Relaxed surfaces of B3ZrMgHg (P-3m1)

Miller indices refer to the conventional cell with roughly a = 3.1 Å, c = 18.0 Å. A slab's termination, or an adsorbate's site, needn't be the most stable one. Unless it was free, the lattice is the bulk crystal's, which may come from another functional.

A (0001) slab (6 B, 2 Hg, 2 Mg and 2 Zr atoms), relaxed in r2SCAN:
12
Lattice="3.1672 0 0 -1.5836 2.7429 0 0 0 30.105" pbc="T T F"
Hg 1.584 0.914 7.439
Mg 0 0 9.824
B 1.584 0.914 11.506
B 0 1.829 11.497
Zr 0 0 13.287
B 1.584 0.914 15.053
B 0 1.829 15.052
Zr 0 0 16.818
B 1.584 0.914 18.608
B 0 1.829 18.599
Mg 0 0 20.281
Hg 0 1.829 22.666

A (11-25) slab (48 B, 16 Hg, 16 Mg and 16 Zr atoms), relaxed in r2SCAN:
96
Lattice="5.4858 0 0 2.7429 19.4134 0 0 0 26.5578" pbc="T T F"
Mg 2.75 11.582 7.255
Hg 3.173 8.82 7.52
Zr 5.49 14.761 7.584
Hg 5.311 4.894 8.27
B 4.623 12.545 8.3
B 6.351 12.535 8.295
B 3.631 16.199 8.321
B 7.354 16.198 8.321
B 3.537 0.723 8.649
Mg 5.504 2.03 8.555
B 1.997 0.74 8.661
Mg 5.49 10.366 8.802
Hg 6.159 7.606 8.902
Zr 5.498 17.832 8.921
Zr 2.747 14.034 8.958
Hg 2.417 4.41 9.591
B 1.818 11.779 9.626
B 3.665 11.776 9.629
B 4.588 15.613 9.709
B 6.397 15.612 9.71
B 0.908 0.085 9.767
B 4.622 0.078 9.76
Mg 2.7 9.621 10.316
Zr 5.488 13.365 10.429
Zr 2.754 17.206 10.384
Hg 3.588 6.955 10.497
Mg 2.798 1.675 10.609
B 4.564 11.075 11.054
B 6.392 11.084 11.063
B 3.663 14.937 11.141
B 7.318 14.936 11.141
B 4.607 18.799 11.206
B 6.402 18.806 11.212
Hg 4.932 3.7 11.292
Mg 5.468 8.898 11.739
Zr 2.742 12.672 11.831
Mg 5.522 0.904 11.895
Zr 5.493 16.532 11.88
Hg 6.307 6.171 12.118
B 1.82 10.394 12.486
B 3.646 10.396 12.488
B 4.571 14.266 12.576
B 6.404 14.266 12.577
B 3.669 18.13 12.629
B 7.331 18.12 12.62
Hg 1.946 3.018 12.981
Mg 2.714 8.204 13.184
Zr 5.48 11.992 13.254
Zr 2.748 15.855 13.304
Mg 2.772 0.229 13.374
Hg 3.54 5.415 13.577
B 4.56 9.717 13.929
B 6.383 9.726 13.937
B 3.658 13.581 13.982
B 7.31 13.58 13.981
B 4.582 17.45 14.07
B 6.409 17.453 14.072
Hg 4.664 2.262 14.439
Mg 5.45 7.529 14.662
Zr 2.736 11.314 14.677
Zr 5.487 15.175 14.727
Mg 2.761 18.948 14.818
Hg 6.039 4.733 15.266
B 1.827 9.041 15.346
B 3.622 9.048 15.352
B 4.566 12.909 15.416
B 6.397 12.91 15.417
B 3.665 16.772 15.504
B 7.323 16.762 15.495
Mg 2.688 6.758 15.948
Hg 1.898 1.478 16.061
Zr 2.741 14.481 16.129
Zr 5.474 10.64 16.174
Mg 5.529 18.226 16.241
B 4.577 8.348 16.791
B 6.35 8.355 16.798
B 1.831 12.235 16.848
B 3.641 12.234 16.849
B 4.563 16.071 16.929
B 6.411 16.068 16.932
Hg 3.068 4.023 16.967
Zr 2.73 10.014 17.637
Zr 5.482 13.812 17.6
Hg 4.812 0.827 17.656
Mg 2.739 17.48 17.755
B 1.949 7.71 17.909
B 3.489 7.693 17.896
Mg 5.468 6.403 18.002
B 4.598 11.648 18.237
B 6.36 11.649 18.237
Hg 5.661 3.539 18.287
B 3.606 15.302 18.257
B 7.364 15.312 18.263
Zr 2.738 13.085 18.973
Hg 5.056 19.026 19.037
Mg 5.479 16.265 19.303

A (11-23) slab (42 B, 14 Hg, 14 Mg and 14 Zr atoms), relaxed in r2SCAN:
84
Lattice="5.4858 0 0 2.7429 18.3509 0 0 0 25.4009" pbc="T T F"
Hg 6.487 10.524 7.398
Mg 5.514 4.852 7.706
Zr 5.491 16.296 7.71
B 2.001 3.504 7.838
B 3.54 3.497 7.825
Hg 1.834 7.353 8
Mg 2.754 12.905 8.101
B 3.625 17.846 8.177
B 7.358 17.848 8.175
Zr 2.761 1.242 8.469
B 4.624 14.234 8.821
B 6.349 14.23 8.825
Hg 3.693 9.946 8.868
B 0.908 3.042 9.039
B 4.623 3.032 9.031
Zr 2.746 15.806 9.178
Mg 2.783 4.778 9.584
Hg 4.64 7.075 9.615
B 4.589 17.526 9.639
B 6.395 17.524 9.641
Mg 5.479 12.171 9.739
Zr 5.496 0.876 10.027
B 3.663 13.739 10.28
B 7.304 13.733 10.274
B 1.86 2.604 10.559
B 3.657 2.613 10.565
Hg 6.388 9.468 10.671
Zr 5.486 15.44 10.761
Mg 5.515 4.247 10.986
B 3.66 17.115 11.174
B 7.318 17.112 11.173
Mg 2.731 11.689 11.305
Hg 1.815 6.585 11.541
Zr 2.75 0.481 11.6
B 4.57 13.304 11.801
B 6.389 13.316 11.807
B 0.921 2.182 12.066
B 4.587 2.172 12.062
Hg 3.666 8.982 12.246
Zr 2.74 15.014 12.278
Mg 2.756 3.807 12.542
B 4.569 16.71 12.699
B 6.403 16.712 12.702
Mg 5.472 11.264 12.859
Zr 5.488 0.057 13.123
Hg 4.563 6.089 13.155
B 3.642 12.899 13.339
B 7.308 12.889 13.335
B 1.839 1.755 13.594
B 3.659 1.767 13.6
Zr 5.479 14.59 13.801
Hg 6.414 8.487 13.86
Mg 5.498 3.382 14.096
B 3.654 16.31 14.228
B 7.311 16.307 14.227
Mg 2.714 10.825 14.415
Zr 5.485 17.982 14.64
Hg 1.84 5.603 14.73
B 4.571 12.458 14.836
B 6.369 12.467 14.842
B 0.925 1.338 15.127
B 4.565 1.332 15.121
Zr 2.733 14.195 15.374
Mg 2.75 2.9 15.662
Hg 3.589 7.996 15.786
Mg 5.446 10.293 15.817
B 4.576 15.898 15.76
B 6.383 15.896 15.762
Zr 2.74 17.616 16.223
B 1.835 12.029 16.362
B 3.606 12.039 16.37
Hg 4.535 5.125 16.532
B 1.879 0.841 16.576
B 3.604 0.837 16.58
Zr 5.467 13.829 16.932
B 3.613 15.574 17.226
B 7.346 15.576 17.224
Mg 5.474 2.166 17.3
Hg 6.394 7.719 17.401
B 4.689 11.574 17.576
B 6.228 11.567 17.563
Mg 2.715 10.219 17.695
Zr 5.48 17.126 17.691
Hg 1.742 4.547 18.003

A (11-20) slab (42 B, 14 Hg, 14 Mg and 14 Zr atoms), relaxed in r2SCAN:
84
Lattice="5.4858 0 0 0 17.7252 0 0 0 24.5016" pbc="T T F"
Hg 1.951 7.513 7.055
Hg 3.535 10.212 7.055
Mg 0.015 4.94 7.238
Mg 5.471 12.785 7.238
Zr 0.004 1.711 7.456
Zr 5.482 16.014 7.456
B 1.871 0 7.58
B 3.615 0 7.58
B 1.946 3.591 7.677
B 3.572 3.576 7.667
B 1.914 14.149 7.667
B 3.539 14.134 7.677
Hg 4.764 7.504 8.741
Hg 0.722 10.222 8.741
Mg 2.778 5.297 9.043
Mg 2.708 12.428 9.043
B 0.9 0 9.072
B 4.586 0 9.072
Zr 2.749 1.738 9.075
B 0.911 3.507 9.09
B 4.6 3.493 9.09
B 0.886 14.232 9.09
B 4.575 14.218 9.09
Zr 2.737 15.987 9.075
Mg 0.022 5.228 10.629
Hg 1.864 7.609 10.57
Hg 3.622 10.116 10.57
Mg 5.464 12.497 10.629
B 1.826 -0.001 10.675
B 3.66 0.001 10.675
Zr 0.004 1.75 10.668
B 1.85 3.531 10.678
B 3.659 3.539 10.678
B 1.827 14.186 10.678
B 3.636 14.195 10.678
Zr 5.481 15.975 10.668
B 0.917 0.001 12.251
B 4.569 -0.001 12.251
Zr 2.748 1.759 12.251
B 4.584 3.543 12.251
B 0.926 3.558 12.251
Mg 2.767 5.248 12.251
Hg 4.61 7.583 12.251
Hg 0.876 10.142 12.251
Mg 2.718 12.478 12.251
B 0.902 14.182 12.251
B 4.56 14.167 12.251
Zr 2.738 15.967 12.251
B 1.826 -0.001 13.826
B 3.66 0.001 13.826
Zr 0.004 1.75 13.833
B 1.85 3.531 13.824
B 3.659 3.539 13.823
B 1.827 14.186 13.823
B 3.636 14.195 13.824
Zr 5.481 15.975 13.833
Mg 0.022 5.228 13.872
Hg 1.864 7.609 13.932
Hg 3.622 10.116 13.932
Mg 5.464 12.497 13.872
B 0.9 0 15.43
B 4.586 0 15.43
Zr 2.749 1.738 15.426
B 0.911 3.507 15.412
B 4.6 3.493 15.411
B 0.886 14.232 15.411
B 4.575 14.218 15.412
Zr 2.737 15.987 15.426
Mg 2.778 5.297 15.459
Mg 2.708 12.428 15.459
Hg 4.764 7.504 15.761
Hg 0.722 10.222 15.761
B 1.946 3.591 16.825
B 3.572 3.576 16.835
B 1.914 14.149 16.835
B 3.539 14.134 16.825
B 1.871 0 16.922
B 3.615 0 16.922
Zr 0.004 1.711 17.046
Zr 5.482 16.014 17.046
Mg 0.015 4.94 17.263
Mg 5.471 12.785 17.263
Hg 1.951 7.513 17.447
Hg 3.535 10.212 17.447

A (11-25) slab (48 B, 16 Hg, 16 Mg and 16 Zr atoms), relaxed in r2SCAN:
96
Lattice="5.4858 0 0 2.7429 19.4134 0 0 0 26.6421" pbc="T T F"
Zr 2.746 16.669 7.631
Mg 5.539 4.716 7.729
Hg 6.452 10.073 7.722
Hg 1.81 7.014 7.866
B 3.579 14.511 8.39
B 7.397 14.514 8.389
B 4.627 18.117 8.379
B 6.357 18.114 8.378
B 0.821 2.748 8.676
B 4.702 2.744 8.678
Mg 2.764 4.016 8.725
Mg 2.744 12.33 8.808
Zr 5.493 0.412 8.991
Zr 5.49 15.911 8.974
Hg 3.675 9.518 9.099
Hg 4.449 6.645 9.487
B 4.562 13.729 9.652
B 6.412 13.729 9.653
B 1.868 1.975 9.792
B 3.647 1.988 9.799
B 7.333 17.55 9.751
B 3.648 17.553 9.752
Mg 5.489 11.548 10.288
Zr 5.494 19.144 10.441
Zr 2.745 15.315 10.521
Mg 5.512 3.59 10.684
Hg 6.436 8.725 10.799
B 3.652 13.007 11.087
B 7.32 13.002 11.082
B 0.914 1.324 11.241
B 4.592 1.318 11.236
Hg 1.894 5.75 11.18
B 4.581 16.872 11.179
B 6.398 16.872 11.179
Mg 2.742 10.812 11.784
Mg 2.759 2.859 11.913
Zr 5.486 14.585 11.858
Zr 2.747 18.477 11.933
Hg 3.701 8.023 12.313
B 4.571 12.313 12.514
B 6.397 12.322 12.521
B 3.663 16.204 12.621
B 7.31 16.205 12.62
B 1.838 0.658 12.67
B 3.659 0.664 12.676
Hg 4.533 5.043 12.86
Mg 5.483 10.143 13.241
Zr 2.742 13.921 13.295
Zr 5.487 17.801 13.347
Mg 5.489 2.165 13.401
Hg 6.438 7.266 13.782
B 1.827 11.644 13.966
B 3.647 11.651 13.972
B 4.565 15.518 14.021
B 6.404 15.517 14.022
B 3.658 19.409 14.128
B 7.318 19.4 14.121
Hg 1.785 4.285 14.329
Mg 2.727 9.45 14.729
Zr 5.482 13.244 14.709
Zr 2.743 17.137 14.784
Mg 2.743 1.497 14.858
B 4.572 10.985 15.401
B 6.38 10.991 15.406
Hg 3.592 6.559 15.463
B 3.648 14.85 15.463
B 7.317 14.85 15.463
B 4.576 18.715 15.555
B 6.395 18.72 15.56
Hg 4.536 3.584 15.843
Mg 5.46 8.718 15.958
Zr 5.483 16.407 16.121
Zr 2.735 12.578 16.201
Mg 5.483 0.761 16.354
B 1.839 10.321 16.844
B 3.618 10.333 16.85
B 4.581 14.169 16.89
B 6.382 14.172 16.891
B 3.667 17.993 16.99
B 7.302 17.993 16.989
Hg 1.037 5.664 17.155
Hg 1.811 2.791 17.544
Zr 5.479 11.896 17.651
Zr 2.739 15.811 17.668
Mg 5.485 19.392 17.834
Mg 2.722 8.292 17.917
B 4.665 9.561 17.966
B 6.27 9.564 17.964
B 3.602 13.604 18.263
B 7.357 13.608 18.264
B 4.65 17.211 18.252
B 6.317 17.208 18.253
Hg 3.676 5.295 18.776
Hg 4.519 2.236 18.92
Mg 5.432 7.593 18.913
Zr 5.483 15.053 19.011

A (11-24) slab (42 B, 14 Hg, 14 Mg and 14 Zr atoms), relaxed in r2SCAN with the first 32 atoms held:
84
Lattice="5.4858 0 0 0 18.8231 0 0 0 25.1327" pbc="T T F"
B 0.914 0.679 10.779
B 4.571 0.674 10.777
Mg 2.743 10.172 10.808
B 1.829 15.626 11.075
B 3.657 15.625 11.075
Mg 2.743 2.256 11.342
B 4.571 11.749 11.371
B 0.914 11.754 11.373
Hg 3.657 7.448 11.516
Zr 0 17.284 11.668
Zr 2.743 13.434 11.974
Hg 4.571 4.447 12.125
B 1.829 0.142 12.268
B 3.657 0.146 12.27
Mg 0 9.639 12.299
B 0.914 15.092 12.566
B 4.571 15.093 12.566
Mg 0 1.723 12.834
B 1.829 11.216 12.863
B 3.657 11.221 12.864
Hg 0.914 6.915 13.007
Zr 2.743 16.751 13.159
Zr 0 12.901 13.465
Hg 1.829 3.914 13.617
Mg 2.743 9.106 13.79
B 0.914 18.436 13.761
B 4.571 18.432 13.76
B 1.829 14.56 14.058
B 3.657 14.559 14.057
Mg 2.743 1.191 14.325
B 0.914 10.688 14.356
B 4.571 10.683 14.354
Hg 2.417 6.147 7.56
Mg 2.772 11.761 7.635
Zr 0.002 15.103 7.563
Mg 2.751 3.145 8.001
Hg 3.192 8.971 7.953
B 0.782 1.78 8.115
B 4.725 1.791 8.129
B 1.868 16.609 8.161
B 3.62 16.606 8.16
B 0.866 12.937 8.484
B 4.628 12.958 8.49
Zr 0.007 18.316 8.599
Hg 4.986 5.573 8.773
Zr 2.745 14.49 8.982
Mg 5.462 10.816 9.203
B 1.868 1.234 9.282
B 3.634 1.242 9.292
B 0.904 16.161 9.59
B 4.586 16.164 9.59
Hg 0.753 8.126 9.71
B 1.821 12.316 9.891
B 3.665 12.326 9.898
Mg 0.034 2.891 9.976
Zr 2.743 17.823 10.125
Hg 2.017 5.07 10.545
Zr 0.002 13.983 10.523
Hg 3.469 6.292 14.588
Zr 5.484 16.203 14.61
Zr 2.742 12.363 15.008
Mg 5.452 8.471 15.157
B 1.821 17.86 15.235
B 3.665 17.869 15.242
Hg 4.733 3.236 15.422
B 0.9 14.021 15.543
B 4.582 14.024 15.543
B 1.852 10.12 15.841
Mg 0.024 0.546 15.93
B 3.618 10.128 15.85
Zr 2.74 15.695 16.151
Hg 0.499 5.79 16.359
Zr 5.479 11.87 16.533
B 0.857 17.227 16.642
B 4.62 17.249 16.648
B 0.761 9.571 17.004
B 4.704 9.582 17.018
B 1.866 13.579 16.973
B 3.617 13.576 16.972
Mg 2.735 8.217 17.132
Hg 2.293 2.391 17.18
Mg 2.714 18.425 17.498
Hg 3.069 5.215 17.573
Zr 5.483 15.083 17.57

A (11-22) slab (42 B, 14 Hg, 14 Mg and 14 Zr atoms), relaxed in r2SCAN with the first 31 atoms held:
84
Lattice="5.4858 0 0 0 18.006 0 0 0 25.5984" pbc="T T F"
Mg 0 4.587 10.913
B 0.914 13.68 10.929
B 4.571 13.675 10.928
Zr 2.743 15.437 11.243
Hg 1.829 6.878 11.323
B 0.914 17.17 11.553
B 4.571 17.171 11.553
Hg 3.657 9.457 11.783
Zr 2.743 0.898 11.863
B 0.914 2.66 12.178
B 4.571 2.655 12.177
Mg 0 11.747 12.193
Mg 2.743 4.309 12.472
B 1.829 13.397 12.487
B 3.657 13.401 12.488
Zr 0 15.158 12.802
Hg 4.571 6.599 12.881
B 1.829 16.892 13.112
B 3.657 16.891 13.112
Hg 0.914 9.178 13.342
Zr 0 0.619 13.422
B 1.829 2.376 13.736
B 3.657 2.381 13.736
Mg 2.743 11.469 13.752
Mg 0 4.03 14.031
B 0.914 13.123 14.047
B 4.571 13.118 14.046
Hg 1.829 6.321 14.44
Zr 2.743 14.88 14.361
B 0.914 16.613 14.671
B 4.571 16.614 14.671
Mg 2.77 12.941 7.311
Mg 0.021 4.929 7.585
B 1.99 3.608 7.842
B 3.534 3.599 7.829
Hg 1.865 7.409 7.76
B 0.82 14.123 7.964
B 4.674 14.153 7.96
Zr 2.749 16.042 8.091
Hg 3.282 10.141 8.22
B 0.872 17.698 8.518
B 4.626 17.699 8.522
Zr 2.75 1.405 8.661
Mg 5.464 12.235 9.047
B 0.9 3.239 9.077
B 4.615 3.228 9.069
Hg 4.646 7.308 9.376
B 1.848 13.99 9.382
B 3.642 13.995 9.386
Mg 2.78 5 9.477
Zr 0.005 15.709 9.674
B 1.841 17.445 9.984
B 3.654 17.445 9.984
Hg 0.816 9.715 10.085
Zr 0.005 1.179 10.279
B 1.851 2.924 10.632
B 3.646 2.934 10.637
Mg 2.725 12.023 10.606
Zr 2.743 0.316 14.943
Hg 3.469 8.89 15.018
B 0.921 2.065 15.294
B 4.563 2.058 15.289
Mg 5.472 11.115 15.348
B 1.841 12.868 15.616
B 3.638 12.877 15.619
Mg 2.735 3.662 15.694
Zr 5.484 14.624 15.948
B 1.845 16.326 16.231
B 3.641 16.326 16.232
Hg 4.554 5.823 16.396
Zr 0 0.072 16.546
Hg 0.511 8.504 16.699
B 1.88 1.669 16.778
B 3.607 1.673 16.781
B 0.81 12.557 17.001
B 4.665 12.567 17.008
Mg 2.739 11.133 17.296
Mg 0.004 3.042 17.421
Zr 2.741 14.357 17.523
B 0.88 16.117 17.719
B 4.609 16.119 17.717
Hg 1.752 5.43 17.942
Zr 2.741 17.715 18.048
Hg 3.095 8.227 18.149

A (11-24) slab (42 B, 14 Hg, 14 Mg and 14 Zr atoms), relaxed in r2SCAN with the first 36 atoms held:
84
Lattice="5.4858 0 0 0 18.8231 0 0 0 27.4646" pbc="T T F"
Zr 0 13.967 11.648
Hg 1.829 4.98 11.8
B 0.914 0.679 11.945
B 4.571 0.674 11.943
Mg 2.743 10.172 11.974
B 1.829 15.626 12.241
B 3.657 15.625 12.241
Mg 2.743 2.256 12.508
B 4.571 11.749 12.537
B 0.914 11.754 12.539
Hg 3.657 7.448 12.682
Zr 0 17.284 12.834
Zr 2.743 13.434 13.14
Hg 4.571 4.447 13.291
B 1.829 0.142 13.434
B 3.657 0.146 13.436
Mg 0 9.639 13.465
B 0.914 15.092 13.732
B 4.571 15.093 13.732
Mg 0 1.723 14
B 1.829 11.216 14.029
B 3.657 11.221 14.03
Hg 0.914 6.915 14.173
Zr 2.743 16.751 14.325
Zr 0 12.901 14.631
Hg 1.829 3.914 14.783
B 0.914 18.436 14.927
B 4.571 18.432 14.926
Mg 2.743 9.106 14.956
B 1.829 14.56 15.224
B 3.657 14.559 15.223
Mg 2.743 1.191 15.491
B 0.914 10.688 15.522
B 4.571 10.683 15.52
Hg 3.657 6.382 15.664
Zr 0 16.218 15.816
Mg 0.016 12.375 7.236
Hg 0.462 9.62 7.822
B 1.93 13.308 8.189
B 3.565 13.288 8.185
Zr 0.005 15.138 8.648
Mg 2.748 11.23 8.931
B 1.871 16.68 9.334
B 3.618 16.682 9.335
Hg 3.673 8.517 9.536
B 0.904 12.88 9.565
B 4.59 12.877 9.563
Zr 0.003 18.338 9.805
Hg 4.725 5.561 10.101
Zr 2.747 14.528 10.152
Mg 5.485 10.777 10.492
B 1.929 1.192 10.609
B 3.556 1.188 10.611
Mg 0 2.67 10.569
B 0.903 16.174 10.745
B 4.585 16.176 10.745
Hg 0.986 8.071 10.983
B 1.84 12.299 11.052
B 3.649 12.306 11.056
Zr 2.743 17.807 11.337
Zr 2.742 12.378 16.128
B 1.836 17.879 16.408
B 3.646 17.886 16.413
Hg 4.499 3.291 16.481
B 0.9 14.009 16.72
B 4.583 14.011 16.72
Mg 0 8.692 16.896
B 1.93 10.174 16.853
B 3.557 10.17 16.856
Mg 0.001 0.585 16.973
Zr 2.739 15.657 17.313
Hg 0.761 5.801 17.363
Zr 5.482 11.848 17.659
Hg 1.813 2.845 17.929
B 0.896 17.308 17.902
B 4.582 17.305 17.9
B 1.868 13.503 18.129
B 3.615 13.505 18.131
Mg 2.738 0.132 18.534
Zr 5.481 15.048 18.817
B 1.92 16.897 19.28
B 3.556 16.878 19.275
Hg 5.024 1.742 19.643
Mg 5.47 17.81 20.229

A (11-21) slab (42 B, 14 Hg, 14 Mg and 14 Zr atoms), relaxed in r2SCAN with the first 32 atoms held:
84
Lattice="5.4858 0 0 2.7429 17.7958 0 0 0 25.8081" pbc="T T F"
B 4.571 13.696 11.011
B 6.4 13.7 11.011
Zr 2.743 15.478 11.17
B 4.571 17.233 11.327
B 6.4 17.232 11.327
Zr 5.486 1.19 11.483
B 1.829 2.968 11.642
B 3.657 2.973 11.643
Mg 5.486 4.641 11.792
Hg 1.829 6.959 11.999
Hg 3.657 9.569 12.232
Mg 5.486 11.886 12.439
B 3.657 13.559 12.589
B 7.314 13.555 12.588
Zr 5.486 15.337 12.747
B 3.657 17.091 12.904
B 7.314 17.092 12.904
Zr 2.743 1.049 13.061
B 0.914 2.832 13.22
B 4.571 2.827 13.22
Mg 2.743 4.5 13.369
Hg 4.571 6.818 13.576
Hg 6.4 9.428 13.809
Mg 2.743 11.745 14.016
B 4.571 13.414 14.165
B 6.4 13.418 14.166
Zr 2.743 15.196 14.325
B 6.4 16.95 14.481
B 4.571 16.951 14.481
Zr 5.486 0.908 14.638
B 1.829 2.686 14.797
B 3.657 2.691 14.797
Hg 6.374 10.163 7.056
Mg 2.756 12.641 7.445
B 4.671 13.927 8.006
B 6.301 13.92 8.017
Zr 2.745 15.815 7.975
B 4.614 17.51 8.25
B 6.361 17.507 8.249
Zr 5.491 1.426 8.279
Hg 1.837 7.238 8.344
Mg 5.497 4.688 8.35
B 1.942 3.286 8.667
B 3.565 3.278 8.656
Hg 3.598 9.867 8.73
Mg 5.479 12.112 9.254
B 3.64 13.881 9.441
B 7.333 13.87 9.436
Zr 5.486 15.634 9.58
B 3.644 17.375 9.738
B 7.331 17.375 9.736
Zr 2.747 1.315 9.894
Hg 4.661 7.157 10.008
B 0.902 3.086 10.065
B 4.594 3.073 10.064
Mg 2.758 4.884 10.171
Hg 6.369 9.686 10.591
Mg 2.732 12.018 10.817
Mg 5.497 4.368 14.991
Hg 1.86 6.7 15.217
Mg 5.471 11.503 15.637
B 3.634 13.314 15.744
B 7.327 13.301 15.743
Hg 3.568 9.23 15.8
Zr 5.481 15.072 15.914
B 3.641 16.808 16.072
B 7.327 16.808 16.07
Zr 2.742 0.753 16.228
B 0.896 2.517 16.372
B 4.589 2.505 16.367
Mg 2.75 4.274 16.554
Hg 4.631 6.52 17.078
B 6.287 13.101 17.141
B 4.664 13.108 17.152
Hg 6.392 9.149 17.464
Mg 2.732 11.699 17.458
Zr 2.738 14.961 17.529
B 4.611 16.676 17.559
B 6.357 16.673 17.558
Zr 5.484 0.572 17.833
B 1.928 2.467 17.791
B 3.557 2.46 17.802
Mg 5.472 3.745 18.363
Hg 1.855 6.223 18.752
